Relaxed structures: In0.875Ga0.125Sb/In0.8125Al0.1875Sb on In0.8125Al0.1875Sb(001)

Each layer is strained to the substrate's lattice, and an alloy is one quasirandom cell.

Bulk In0.875Ga0.125Sb, strained in its (001) plane (In0.875Ga0.125Sb), relaxed in r2SCAN+rVV10:
{"group": "C2", "cell": {"a": 12.918, "b": 12.918, "c": 12.98, "beta": 90.0}, "sites": [["Ga", "4c", 0.1229, 0.625, 0.3773], ["In", "4c", 0.1229, 0.6248, 0.8728], ["In", "4c", 0.1247, 0.3772, 0.1266], ["In", "4c", 0.1249, 0.8731, 0.6228], ["In", "4c", 0.1251, 0.873, 0.1276], ["In", "4c", 0.1253, 0.3768, 0.6232], ["In", "4c", 0.1272, 0.1247, 0.3771], ["In", "4c", 0.1273, 0.1253, 0.8729], ["Sb", "2a", 0, 0.2512, 0], ["Sb", "2a", 0, 0.7501, 0], ["Sb", "2b", 0, 0.2498, 0.5], ["Sb", "2b", 0, 0.7401, 0.5], ["Sb", "4c", 0.0004, 0.9996, 0.2521], ["Sb", "4c", 0.0051, 0.5051, 0.2566], ["Sb", "4c", 0.2439, 0.7454, 0.2587], ["Sb", "4c", 0.2447, 0.5049, 0.4937], ["Sb", "4c", 0.2494, 0.4994, 0.9978], ["Sb", "4c", 0.2499, 0.2501, 0.2499]]}

A superlattice of the two layers (5 Al, 3 Ga, 40 In and 48 Sb atoms), relaxed in r2SCAN:
96
Lattice="9.1344 0 0 0 9.1344 0 0 0 38.8095" pbc="T T T"
In 9.121 9.112 0.748
Ga 4.583 4.581 0.8
In 9.123 4.583 0.793
In 4.581 9.115 0.791
Sb 2.376 4.577 2.333
Sb 6.862 0 2.423
Sb 6.761 4.566 2.355
Sb 2.272 9.128 2.4
In 2.298 2.302 4.034
In 6.838 2.301 4.036
In 2.297 6.834 4.024
In 6.837 6.833 4.029
Sb 4.579 2.281 5.708
Sb 9.123 2.292 5.685
Sb 0 6.841 5.656
Sb 4.567 6.854 5.679
In 4.589 4.584 7.333
In 9.112 4.583 7.327
In 4.587 9.117 7.34
In 9.111 9.116 7.334
Sb 2.281 4.568 8.931
Sb 2.291 0 8.956
Sb 6.853 4.659 9.017
Sb 6.838 9.038 9.041
In 2.304 2.298 10.582
In 6.836 2.294 10.579
In 2.299 6.837 10.584
Ga 6.836 6.833 10.583
Sb 9.041 6.857 12.105
Sb 0.002 2.273 12.188
Sb 4.658 6.766 12.17
Sb 4.571 2.373 12.254
Ga 4.588 4.588 13.754
In 9.121 4.587 13.774
In 4.585 9.117 13.772
In 9.117 9.111 13.808
Sb 2.386 4.584 15.296
Sb 6.754 4.569 15.324
Sb 2.303 9.126 15.42
Sb 6.831 0.002 15.451
In 2.326 2.325 17.022
In 6.812 2.325 17.033
In 2.325 6.815 17.021
In 6.811 6.813 17.028
Sb 9.129 2.298 18.634
Sb 0.001 6.838 18.611
Sb 4.577 2.379 18.749
Sb 4.567 6.76 18.728
Al 4.584 4.584 20.282
In 9.117 4.58 20.279
In 4.584 9.124 20.28
In 9.113 9.121 20.273
Sb 2.37 4.57 21.793
Sb 2.289 0.002 21.892
Sb 6.765 4.654 21.87
Sb 6.839 9.048 21.968
In 2.318 2.319 23.483
In 6.819 2.314 23.479
In 2.313 6.82 23.487
Al 6.819 6.82 23.482
Sb 9.047 6.837 24.996
Sb 0.001 2.292 25.073
Sb 4.653 6.764 25.096
Sb 4.57 2.37 25.175
Al 4.582 4.585 26.687
In 9.122 4.585 26.688
In 4.58 9.116 26.687
In 9.119 9.113 26.685
Sb 2.371 4.579 28.224
Sb 6.763 4.568 28.247
Sb 6.841 0.001 28.348
Sb 2.291 9.127 28.324
In 2.317 2.317 29.939
In 6.819 2.317 29.944
In 2.317 6.82 29.935
In 6.818 6.819 29.939
Sb 0 6.843 31.532
Sb 9.126 2.29 31.556
Sb 4.567 6.766 31.63
Sb 4.578 2.37 31.653
Al 4.584 4.582 33.185
In 9.115 4.58 33.19
In 4.583 9.122 33.192
In 9.111 9.12 33.2
Sb 2.372 4.57 34.696
Sb 2.294 0.001 34.812
Sb 6.76 4.653 34.776
Sb 6.831 9.046 34.89
In 2.324 2.326 36.394
In 6.814 2.32 36.391
In 2.318 6.812 36.399
Al 6.812 6.81 36.396
Sb 9.047 6.825 37.894
Sb 0.001 2.302 37.971
Sb 4.65 6.753 38.019
Sb 4.57 2.378 38.094
